Relaxed structures from a DFT study of these cases:
- an O vacancy with added H near the interface of amorphous Al2O3 on amorphous InGa3Zn2O8
- an O vacancy near the interface of amorphous Al2O3 on amorphous InGa3Zn2O8

They can include metastable forms and reference structures, such as a clean host or a free molecule. Learned potentials proposed many of the starting structures, and made any amorphous part.

A periodic cell (Al52Ga30HIn10O157Zn20, charge +2, net moment 1 μB), relaxed in r2SCAN:
270
Lattice="11 0 0 0 11 0 0 0 25.3497" pbc="T T T"
Ga 8.353 3.897 0.226
O 7.857 9.381 0.236
O 0.275 9.912 0.292
In 2.512 3.911 0.42
Zn 7.528 0.326 0.707
Zn 3.602 0.687 0.678
O 5.612 7.196 0.749
Ga 9.578 9.1 0.931
Ga 5.537 5.232 0.954
Ga 3.429 7.34 1.002
O 5.789 3.194 1.207
O 3.68 5.47 1.172
O 8.937 5.459 1.155
In 10.967 6.197 1.239
O 1.508 7.728 1.203
O 8.969 2.816 1.616
O 2.978 2.302 1.667
Zn 10.914 2.889 1.675
O 3.284 10.124 1.74
O 0.363 1.008 1.76
Zn 1.441 9.697 1.897
O 6.249 0.348 2.191
O 8.966 10.56 2.151
O 0.762 4.479 2.329
O 9.851 7.801 2.335
Ga 6.016 2.095 2.616
Zn 8.29 6.416 2.744
O 6 5.497 2.8
O 3.922 7.835 2.778
Ga 10.282 0.401 3.131
O 7.247 7.998 3.135
Zn 8.655 3.689 3.254
Ga 5.61 7.275 3.305
Ga 2.786 2.018 3.44
Ga 3.858 9.887 3.451
In 7.273 10.014 3.471
O 0.354 9.842 3.588
O 4.615 2.552 3.851
Zn 4.732 4.58 3.873
O 0.932 6.731 3.897
O 7.243 2.462 3.958
Ga 10.692 8.082 3.966
O 2.869 0.365 4.148
Ga 1.234 4.83 4.075
O 9.984 1.845 4.289
O 8.717 5.248 4.289
Zn 2.783 7.147 4.299
O 5.407 9.813 4.437
O 1.722 2.952 4.579
O 3.085 5.216 4.691
O 2.934 8.918 5.04
O 8.594 10.688 4.977
O 5.145 7.231 5.147
Zn 1.578 10.34 5.074
Ga 8.289 1.537 5.212
Ga 5.452 2.461 5.537
O 5.86 4.265 5.624
O 10.095 8.056 5.684
Zn 10.69 2.915 5.826
O 0.505 4.706 5.835
Ga 4.597 8.855 5.96
O 6.632 1.202 6.165
In 7.79 4.992 6.162
Zn 4.781 5.866 6.385
O 8.739 2.883 6.505
In 2.426 3.879 6.5
Zn 10.73 6.329 6.609
O 3.995 2.397 6.719
In 9.104 9.598 6.711
O 0.623 10.353 6.701
O 4.507 10.441 7.041
O 7.078 9.171 7.235
O 0.919 2.454 7.441
Ga 6.301 10.816 7.357
O 9.144 5.755 7.463
O 1.316 7.049 7.503
Zn 1.685 0.666 7.564
O 6.304 5.986 7.636
Ga 0.864 8.769 7.715
O 3.641 5.069 7.757
O 4.221 8.01 7.767
O 8.818 0.285 8.115
Ga 4.438 1.853 8.408
In 7.975 2.239 8.46
O 10.144 8.935 8.479
O 6.096 1.111 8.733
Zn 2.864 6.694 8.681
In 6.188 7.805 8.74
Ga 3.862 9.713 8.694
O 3.074 0.76 8.916
Ga 5.406 4.815 8.89
O 2.052 9.428 8.923
Ga 0.265 2.676 9.177
O 7.072 3.989 9.172
Zn 8.724 5.175 9.229
O 4.471 3.24 9.636
O 9.583 3.242 9.563
O 5.432 9.618 9.711
O 1.509 3.924 9.816
Ga 9.512 10.949 9.828
O 0.139 0.915 9.909
O 7.832 7.33 9.912
Ga 9.555 7.941 9.889
O 4.876 6.268 9.958
O 10.17 6.27 10.221
Zn 1.767 10.925 10.266
Zn 6.255 0.181 10.597
O 8.133 1.003 10.625
Ga 2.962 3.171 10.629
O 2.267 6.77 10.757
O 9.784 9.482 11.023
In 0.658 5.341 11.193
O 2.836 9.768 11.341
O 2.355 1.714 11.53
In 9.006 2.657 11.659
Zn 7.755 6.466 11.673
Ga 4.329 6.566 11.685
H 4.689 4.143 11.828
Ga 2.099 8.251 11.939
O 5.145 0.932 12.018
O 3.778 4.449 11.995
O 10.989 3.418 12.134
O 8.434 4.731 12.087
O 5.999 7.008 12.355
Zn 3.466 0.145 12.503
Ga 0.86 1.579 12.705
Ga 9.809 9.078 12.875
O 10.038 1.189 13.018
O 3.437 7.499 13.019
O 8.441 7.862 12.986
O 0.545 8.24 12.995
Ga 5.747 2.016 13.331
O 7.412 2.716 13.332
O 0.734 5.59 13.289
O 1.727 0.065 13.491
Ga 6.686 8.306 13.523
Zn 3.428 3.358 13.689
Al 8.109 4.304 13.747
O 6.605 10.104 13.718
Al 0.245 4.032 13.921
O 1.544 2.756 13.993
Al 0.686 7.012 14.309
O 9.797 9.931 14.513
O 9.604 3.904 14.589
O 7.487 5.621 14.726
Ga 9.662 0.771 14.796
Al 3.74 7.508 14.844
O 4.191 5.698 14.995
O 5.525 1.443 15.121
O 5.778 7.638 15.069
O 3.386 9.349 15.056
Al 1.998 10.488 15.122
Al 6.514 10.918 15.24
O 2.085 6.846 15.304
O 10.32 7.219 15.371
O 3.3 3.421 15.638
Al 5.852 5.811 15.583
O 0.882 4.29 15.766
Al 8.705 6.537 15.803
O 8.107 0.466 15.851
O 10.685 1.896 15.942
Al 1.56 2.508 15.887
Al 2.608 5.178 15.854
O 2.378 0.946 16.04
Al 10.033 8.927 16.049
O 8.295 8.269 16.11
O 0.739 9.655 16.079
Al 4.833 2.718 16.234
Al 9.857 3.548 16.414
O 5.901 4.125 16.379
O 5.793 9.862 16.441
Al 6.613 8.263 16.719
Al 4.124 9.417 16.69
O 9.041 5.157 16.88
O 8.178 2.858 16.973
O 4.116 7.691 16.981
O 6.791 6.385 17.101
Al 7.387 4.413 17.341
Al 8.041 1.206 17.498
O 2.665 5.324 17.604
O 4.413 1.967 17.715
O 3.003 10.211 17.676
O 1.662 2.596 17.785
Al 1.263 9.636 17.804
Al 2.793 1.028 17.958
O 10.281 9.114 18.09
O 10.423 3.477 18.19
Al 2.972 7.002 18.151
O 1.5 7.962 18.244
O 6.622 0.601 18.325
Al 1.324 4.358 18.398
O 6.901 8.543 18.447
O 9.471 0.804 18.455
Al 0.027 1.814 18.543
O 1.015 0.238 18.579
O 0.217 5.729 18.577
Al 7.339 6.846 18.916
Al 9.558 5.064 18.963
O 9.09 6.873 19.03
Al 10.858 7.433 18.959
O 7.601 4.794 19.053
Al 5.24 1.556 19.259
Al 9.556 10.243 19.346
Al 6.466 10.06 19.411
O 3.495 0.939 19.705
O 4.812 9.36 19.662
O 3.567 6.803 19.777
O 6.075 2.918 20.142
O 1.994 4.259 20.095
O 6.057 6.445 20.072
O 0.573 1.921 20.249
O 8.065 10.064 20.218
Al 1.087 0.171 20.488
Al 6.234 4.708 20.537
O 5.838 0.467 20.635
Al 5.007 7.837 20.645
O 2.179 9.741 20.579
O 9.872 4.719 20.68
O 0.268 7.499 20.68
Al 3.858 10.451 20.7
Al 3.046 5.517 20.846
O 10.54 10.343 20.768
Al 1.402 3.041 21.271
O 4.471 4.613 21.397
Al 6.68 1.821 21.505
Al 1.811 8.162 21.545
Al 0.134 5.837 21.56
O 6.356 8.59 21.601
O 1.893 6.271 21.939
O 3.683 8.221 21.884
Al 7.709 9.581 21.899
O 8.355 2.358 21.979
O 7.276 4.896 22.033
Al 8.958 4.224 22.155
O 1.109 0.42 22.275
O 2.78 2.462 22.269
O 0.5 4.003 22.402
O 4.01 10.937 22.49
Al 10.719 10.194 22.599
Al 4.224 3.405 22.675
O 9.196 9.068 22.724
O 9.863 6.04 22.783
O 7.205 0.116 22.854
O 5.714 2.467 22.852
O 0.908 8.845 23.043
Al 2.58 0.834 23.057
Al 6.652 5.781 23.449
O 5.077 6.404 23.436
Al 8.546 1.381 23.477
Al 4.286 7.926 23.491
Al 5.472 10.814 23.533
Al 9.322 7.484 23.56
O 10.043 0.491 23.881
O 9.322 3.767 23.948
Al 0.085 3.987 24.08
O 7.652 7.124 24.052
O 5.461 9.152 24.149
O 4.11 3.504 24.433
O 2.957 8.029 24.646
O 2.158 0.559 24.707
Al 5.763 2.609 24.772
O 6.689 4.587 24.826
Al 1.128 8.403 24.789
O 5.183 0.874 24.912
O 7.587 1.929 24.876
O 0.969 5.187 25.002
O 10.338 7.717 25
O 0.566 2.614 25.086
Al 6.647 8.203 25.078
Al 0.451 0.767 25.236

A periodic cell (Al52Ga30HIn10O157Zn20, net moment 1 μB), relaxed in r2SCAN:
270
Lattice="11 0 0 0 11 0 0 0 25.3497" pbc="T T T"
Ga 8.353 3.924 0.228
O 7.863 9.387 0.205
O 0.275 9.907 0.274
In 2.501 3.903 0.437
Zn 7.561 0.342 0.729
Zn 3.597 0.671 0.685
O 5.583 7.185 0.684
Ga 9.575 9.097 0.922
Ga 5.526 5.232 0.964
Ga 3.433 7.345 0.999
O 8.938 5.483 1.137
O 5.778 3.197 1.203
O 3.669 5.47 1.151
O 1.508 7.73 1.188
In 10.978 6.195 1.259
O 8.966 2.833 1.598
O 2.978 2.284 1.667
Zn 10.909 2.866 1.693
O 3.284 10.082 1.708
O 0.343 0.986 1.76
Zn 1.427 9.704 1.901
O 8.964 10.563 2.126
O 6.25 0.357 2.18
O 0.786 4.456 2.307
O 9.845 7.805 2.316
Ga 6.013 2.103 2.624
O 5.986 5.513 2.798
Zn 8.279 6.408 2.751
O 3.921 7.81 2.779
O 7.23 8.007 3.065
Ga 10.262 0.387 3.162
Zn 8.694 3.667 3.282
Ga 5.607 7.285 3.356
Ga 3.844 9.851 3.434
Ga 2.798 2.015 3.451
In 7.269 10.018 3.475
O 0.351 9.832 3.586
O 0.91 6.713 3.839
O 4.618 2.549 3.863
O 7.258 2.471 3.932
Zn 4.747 4.587 3.914
Ga 10.675 8.073 3.96
O 2.857 0.338 4.105
Ga 1.237 4.805 4.071
O 9.973 1.89 4.257
O 8.703 5.253 4.289
Zn 2.753 7.134 4.308
O 5.402 9.756 4.397
O 1.727 2.945 4.577
O 3.072 5.22 4.675
O 8.65 10.701 4.923
O 2.936 8.903 5.023
Zn 1.585 10.333 5.09
Ga 8.274 1.54 5.207
O 5.163 7.211 5.178
Ga 5.429 2.455 5.575
O 5.86 4.261 5.632
O 10.026 8.027 5.648
O 0.483 4.704 5.815
Zn 10.674 2.905 5.855
Ga 4.599 8.844 5.972
O 6.608 1.148 6.096
In 7.79 4.995 6.191
Zn 4.78 5.858 6.434
O 8.718 2.877 6.503
In 2.4 3.891 6.54
Zn 10.721 6.337 6.596
O 3.981 2.414 6.744
In 9.096 9.598 6.706
O 0.593 10.337 6.691
O 4.497 10.441 7
O 7.058 9.172 7.196
O 0.911 2.442 7.431
O 1.325 7.069 7.434
Ga 6.281 10.821 7.373
O 9.161 5.747 7.489
Zn 1.666 0.646 7.585
O 6.306 5.989 7.669
Ga 0.855 8.768 7.739
O 3.613 5.093 7.77
O 4.209 8.025 7.776
O 8.819 0.269 8.112
Ga 4.421 1.913 8.458
In 7.996 2.235 8.488
O 10.127 8.893 8.479
O 6.097 1.156 8.707
Zn 2.844 6.716 8.693
Ga 3.849 9.755 8.681
In 6.173 7.824 8.76
O 3.109 0.736 8.898
O 2.033 9.472 8.918
Ga 5.438 4.832 8.966
Ga 0.314 2.681 9.196
O 7.109 4.001 9.193
Zn 8.777 5.122 9.25
O 9.616 3.226 9.569
O 4.484 3.288 9.673
O 5.452 9.677 9.654
O 1.535 3.94 9.791
Ga 9.533 10.933 9.825
O 0.157 0.91 9.898
Ga 9.543 7.923 9.911
O 4.853 6.292 9.99
O 7.79 7.418 9.979
Zn 1.81 10.983 10.293
O 10.073 6.236 10.351
Zn 6.27 0.205 10.586
O 8.155 0.997 10.623
O 2.083 6.917 10.61
Ga 3.017 3.341 10.751
O 9.804 9.472 11.034
In 0.733 5.375 11.179
O 2.906 9.818 11.332
O 2.408 1.766 11.506
In 9.069 2.624 11.666
Zn 7.809 6.403 11.659
Ga 4.382 6.341 11.773
Ga 2.152 8.281 11.869
O 5.228 0.976 12.04
O 3.376 4.686 12.004
O 0.013 3.456 12.134
O 8.319 4.622 12.11
O 6.045 6.858 12.435
Zn 3.533 0.217 12.474
Ga 0.956 1.633 12.714
Ga 9.841 9.066 12.873
O 10.142 1.182 13.01
O 3.461 7.477 12.96
O 8.492 7.808 13.018
O 0.618 8.316 13.018
Ga 5.903 2.043 13.319
O 0.698 5.645 13.298
H 5.104 3.45 13.395
O 1.815 0.115 13.493
O 7.644 2.531 13.489
Ga 6.718 8.237 13.507
Zn 3.454 3.846 13.712
O 6.618 10.031 13.721
Al 8.125 4.226 13.784
Al 0.262 4.068 13.889
O 1.571 2.83 14.01
Al 0.725 7.063 14.294
O 9.778 9.941 14.511
O 9.653 3.977 14.618
Ga 9.654 0.799 14.761
O 7.502 5.568 14.756
Al 3.749 7.502 14.768
O 4.181 5.673 14.958
O 5.515 1.414 15.078
O 5.767 7.603 15.07
O 3.395 9.323 15.054
Al 2.024 10.494 15.103
Al 6.512 10.896 15.213
O 2.113 6.855 15.309
O 10.363 7.241 15.374
Al 5.853 5.786 15.573
O 3.301 3.445 15.653
Al 8.762 6.515 15.745
O 8.104 0.459 15.843
O 0.888 4.309 15.838
O 10.69 1.907 15.947
Al 1.591 2.527 15.862
Al 2.587 5.194 15.906
O 2.388 0.95 16.045
Al 10.027 8.938 16.031
O 8.296 8.22 16.103
O 0.75 9.664 16.06
Al 4.827 2.689 16.187
Al 9.904 3.576 16.415
O 5.902 4.097 16.358
O 5.802 9.843 16.433
Al 6.605 8.229 16.708
Al 4.134 9.393 16.681
O 9.057 5.183 16.901
O 8.204 2.878 16.965
O 4.15 7.684 17.027
O 6.746 6.354 17.123
Al 7.389 4.427 17.32
Al 8.051 1.218 17.47
O 2.674 5.341 17.646
O 4.43 1.953 17.689
O 3.016 10.205 17.663
O 1.676 2.592 17.788
Al 1.274 9.639 17.778
Al 2.806 1.028 17.936
O 10.277 9.116 18.076
O 10.443 3.487 18.2
Al 2.984 7.02 18.175
O 1.504 7.973 18.247
O 6.64 0.604 18.315
O 9.476 0.811 18.441
Al 1.308 4.359 18.387
O 6.909 8.536 18.434
Al 0.042 1.812 18.515
O 1.02 0.23 18.569
O 0.213 5.744 18.574
Al 7.332 6.838 18.907
O 7.602 4.789 19.047
Al 9.554 5.075 18.955
Al 10.853 7.444 18.955
O 9.083 6.881 19.056
Al 5.252 1.554 19.236
Al 9.558 10.251 19.329
Al 6.473 10.055 19.387
O 3.506 0.94 19.686
O 4.822 9.354 19.663
O 3.56 6.814 19.806
O 6.08 2.913 20.132
O 1.971 4.266 20.098
O 6.053 6.441 20.072
O 0.572 1.914 20.235
O 8.068 10.067 20.206
Al 1.089 0.168 20.474
Al 6.237 4.703 20.527
O 5.839 0.464 20.62
O 2.188 9.747 20.574
O 9.875 4.718 20.671
O 0.28 7.502 20.675
Al 5.011 7.835 20.656
Al 3.868 10.458 20.689
Al 3.038 5.51 20.849
O 10.542 10.339 20.756
Al 1.387 3.037 21.264
O 4.463 4.592 21.377
Al 6.678 1.816 21.498
Al 1.82 8.166 21.542
Al 0.134 5.839 21.552
O 6.367 8.585 21.597
O 1.893 6.268 21.947
O 3.684 8.242 21.889
Al 7.712 9.585 21.887
O 8.354 2.357 21.973
O 7.277 4.891 22.025
Al 8.963 4.227 22.15
O 1.108 0.421 22.263
O 2.77 2.461 22.259
O 0.486 3.993 22.402
O 4.011 10.948 22.48
Al 10.72 10.195 22.591
Al 4.218 3.399 22.669
O 9.197 9.068 22.711
O 7.199 0.119 22.838
O 5.71 2.466 22.843
O 9.854 6.046 22.765
O 0.911 8.849 23.033
Al 2.575 0.834 23.052
Al 6.647 5.778 23.44
O 5.074 6.399 23.362
Al 8.54 1.382 23.474
Al 4.287 7.919 23.49
Al 5.468 10.819 23.531
Al 9.318 7.485 23.555
O 10.038 0.489 23.867
O 9.316 3.772 23.943
O 7.646 7.124 24.039
Al 0.081 3.976 24.085
O 5.462 9.154 24.135
O 4.099 3.501 24.425
O 2.954 8.019 24.632
O 2.153 0.556 24.7
Al 5.755 2.61 24.774
O 6.682 4.589 24.818
Al 1.126 8.398 24.784
O 5.162 0.879 24.898
O 7.577 1.922 24.866
O 0.96 5.181 24.998
O 10.341 7.713 24.984
O 0.557 2.601 25.084
Al 6.65 8.21 25.072
Al 0.447 0.758 25.242

A periodic cell (Al52Ga30HIn10O157Zn20, charge +3), relaxed in r2SCAN:
270
Lattice="11 0 0 0 11 0 0 0 25.3497" pbc="T T T"
Ga 8.345 3.906 0.228
O 7.831 9.386 0.242
O 0.266 9.922 0.29
In 2.514 3.927 0.401
Zn 7.453 0.318 0.7
Zn 3.601 0.691 0.672
O 5.603 7.217 0.773
Ga 9.559 9.117 0.93
Ga 5.535 5.258 0.96
Ga 3.424 7.355 1.026
O 5.783 3.214 1.205
O 3.674 5.48 1.197
O 8.907 5.473 1.183
In 10.943 6.209 1.246
O 1.498 7.734 1.218
O 8.943 2.84 1.642
O 0.351 1.034 1.729
O 2.975 2.319 1.656
Zn 10.895 2.914 1.657
O 3.285 10.145 1.767
Zn 1.444 9.695 1.883
O 6.206 0.36 2.23
O 8.915 10.56 2.167
O 0.721 4.499 2.353
O 9.822 7.821 2.351
Ga 5.979 2.118 2.612
O 5.972 5.52 2.827
Zn 8.264 6.464 2.751
O 3.896 7.863 2.825
Ga 10.265 0.411 3.067
Zn 8.604 3.759 3.244
O 7.204 8.008 3.246
Ga 2.77 2.049 3.425
Ga 5.567 7.278 3.378
Ga 3.837 9.912 3.488
In 7.218 10.026 3.508
O 0.334 9.864 3.555
O 4.588 2.607 3.847
Zn 4.657 4.625 3.854
O 0.897 6.746 3.941
O 7.183 2.498 3.99
Ga 10.676 8.117 3.975
Ga 1.195 4.848 4.095
O 2.877 0.409 4.157
O 9.96 1.813 4.257
O 8.698 5.293 4.31
Zn 2.744 7.174 4.352
O 1.686 2.946 4.581
O 5.347 9.862 4.559
O 3.037 5.219 4.721
Zn 1.512 10.479 5.034
O 8.493 10.701 5.039
O 2.822 8.965 5.101
Ga 8.285 1.557 5.176
O 5.016 7.263 5.208
Ga 5.492 2.545 5.499
O 5.857 4.35 5.63
O 10.133 8.109 5.727
Zn 10.731 2.841 5.768
O 0.479 4.678 5.864
Ga 4.453 8.874 6.039
O 6.631 1.286 6.244
In 7.783 5.037 6.183
Zn 4.761 5.873 6.447
O 8.754 2.909 6.454
In 2.407 3.851 6.507
Zn 10.704 6.308 6.59
O 0.471 10.441 6.595
O 4.042 2.44 6.706
In 9.07 9.651 6.759
O 4.358 10.467 7.194
O 7.032 9.225 7.303
Ga 6.173 10.817 7.279
O 0.853 2.355 7.412
O 1.326 7.072 7.414
Ga 0.821 8.784 7.424
O 9.121 5.802 7.516
Zn 1.662 0.579 7.691
O 6.272 6.04 7.71
O 3.605 5.054 7.803
O 4.134 7.984 7.861
O 8.896 0.319 8.221
In 7.911 2.212 8.309
Ga 4.496 1.914 8.387
O 10.209 8.885 8.417
O 1.951 9.748 8.616
O 6.083 1.057 8.742
Zn 2.752 6.617 8.695
In 6.184 7.815 8.843
Ga 3.781 9.586 8.837
Ga 5.375 4.842 8.959
O 2.945 1.209 9.115
Ga 0.16 2.579 9.118
O 7.041 3.95 9.056
Zn 8.706 5.043 9.218
O 9.481 3.12 9.555
O 4.498 3.283 9.716
O 1.417 3.797 9.758
Ga 9.624 7.899 9.801
O 5.325 9.545 9.82
Ga 9.431 10.997 9.961
O 0.109 0.941 10.143
O 4.95 6.254 10.11
O 7.853 7.687 10.052
Ga 2.824 2.724 10.248
O 9.977 6.182 10.326
Zn 1.103 10.263 10.319
Zn 6.205 0.104 10.524
O 1.968 6.741 10.569
O 8.04 0.836 10.844
O 10.175 9.503 10.973
In 0.595 5.224 11.141
O 2.706 9.625 11.12
H 4.71 3.959 11.605
In 8.942 2.618 11.674
Zn 7.994 6.552 11.712
O 2.563 2.029 11.899
Ga 4.728 6.332 11.938
Ga 2.202 8.031 11.878
O 5.097 0.821 11.973
O 10.917 3.369 12.111
O 8.313 4.684 12.109
Zn 3.35 0.083 12.25
O 4.341 4.468 12.35
O 6.257 7.158 12.423
Ga 0.798 1.555 12.656
O 3.562 7.385 12.937
Ga 10.041 9.167 12.889
O 9.998 1.124 13.032
O 8.591 8.06 12.97
O 0.688 8.218 13.014
O 0.662 5.548 13.249
Ga 6.245 1.185 13.296
O 7.423 2.569 13.302
Zn 3.195 3.257 13.411
O 1.687 10.989 13.354
Ga 6.874 8.446 13.606
Al 8.027 4.212 13.768
Al 0.168 4.008 13.925
O 6.723 10.356 13.872
O 1.349 2.673 14.035
Al 0.693 6.96 14.292
O 9.545 3.837 14.607
O 9.858 9.957 14.552
O 7.528 5.624 14.711
Ga 9.695 0.784 14.848
Al 3.767 7.5 14.808
O 4.269 5.75 15.006
O 3.417 9.335 14.988
Al 2.01 10.469 15.027
O 5.573 1.435 15.076
O 5.868 7.719 15.054
O 2.124 6.798 15.22
O 3.332 3.404 15.398
O 10.348 7.213 15.368
Al 6.554 -0.001 15.541
Al 5.911 5.84 15.565
O 0.88 4.291 15.752
Al 2.67 5.145 15.779
Al 8.738 6.534 15.8
Al 1.541 2.492 15.858
O 8.19 0.471 15.978
O 2.379 0.931 15.953
O 10.679 1.883 16.031
O 0.803 9.623 16.047
Al 4.85 2.747 16.11
O 8.319 8.277 16.088
Al 10.08 8.924 16.064
O 5.943 4.133 16.327
Al 9.873 3.556 16.439
O 5.787 9.829 16.522
Al 6.647 8.248 16.749
Al 4.112 9.392 16.651
O 9.065 5.168 16.888
O 4.115 7.678 16.933
O 8.199 2.887 17.028
O 6.811 6.391 17.098
Al 7.392 4.437 17.349
O 2.7 5.297 17.538
Al 8.11 1.259 17.596
O 4.447 1.992 17.614
O 3.035 10.229 17.637
O 1.711 2.594 17.737
Al 1.308 9.648 17.773
Al 2.833 1.041 17.899
Al 2.986 6.976 18.111
O 10.305 9.13 18.06
O 10.478 3.493 18.197
O 1.532 7.972 18.218
O 6.641 0.611 18.287
Al 1.353 4.361 18.361
O 9.514 0.831 18.534
Al 0.077 1.816 18.525
O 6.947 8.54 18.466
O 1.049 0.24 18.556
O 0.259 5.745 18.562
Al 7.377 6.846 18.949
Al 10.899 7.445 18.945
Al 9.598 5.082 18.957
O 9.13 6.889 19.023
O 7.619 4.832 19.058
Al 5.259 1.589 19.196
Al 6.482 10.061 19.415
Al 9.583 10.237 19.35
O 3.542 0.973 19.634
O 4.825 9.37 19.646
O 3.58 6.799 19.741
O 6.091 2.938 20.112
O 2.017 4.263 20.067
O 6.069 6.462 20.083
O 0.618 1.921 20.231
O 8.084 10.09 20.217
Al 1.103 0.172 20.48
Al 6.237 4.725 20.539
O 5.846 0.488 20.598
Al 5.01 7.853 20.634
O 2.225 9.771 20.577
O 9.886 4.737 20.675
O 0.296 7.519 20.666
Al 3.9 10.506 20.663
Al 3.056 5.527 20.825
O 10.573 10.319 20.763
Al 1.416 3.059 21.254
O 4.482 4.628 21.393
Al 6.681 1.838 21.488
Al 1.832 8.177 21.537
Al 0.146 5.856 21.553
O 6.362 8.619 21.584
O 1.905 6.272 21.925
O 3.691 8.196 21.881
Al 7.72 9.597 21.896
O 8.356 2.371 21.978
O 7.283 4.906 22.033
Al 8.967 4.234 22.149
O 1.112 0.424 22.271
O 2.789 2.468 22.253
O 0.508 4.01 22.393
O 4.026 10.958 22.47
Al 10.731 10.197 22.595
Al 4.227 3.416 22.665
O 9.202 9.079 22.726
O 7.204 0.126 22.849
O 5.716 2.476 22.842
O 9.878 6.058 22.78
Al 2.586 0.841 23.043
O 0.917 8.845 23.043
Al 8.542 1.386 23.474
Al 6.656 5.785 23.45
O 5.081 6.409 23.473
Al 4.274 7.921 23.497
Al 5.474 10.819 23.525
Al 9.322 7.494 23.559
O 10.046 0.502 23.873
O 9.321 3.793 23.953
Al 0.086 4.009 24.07
O 7.653 7.131 24.053
O 5.45 9.156 24.141
O 4.111 3.51 24.426
O 2.165 0.568 24.698
O 2.952 8.034 24.664
Al 5.767 2.624 24.765
O 6.686 4.596 24.832
Al 1.122 8.405 24.791
O 5.203 0.875 24.92
O 7.589 1.939 24.88
O 0.961 5.205 25.012
O 10.327 7.727 25.011
O 0.57 2.634 25.076
Al 6.631 8.203 25.07
Al 0.451 0.782 25.213
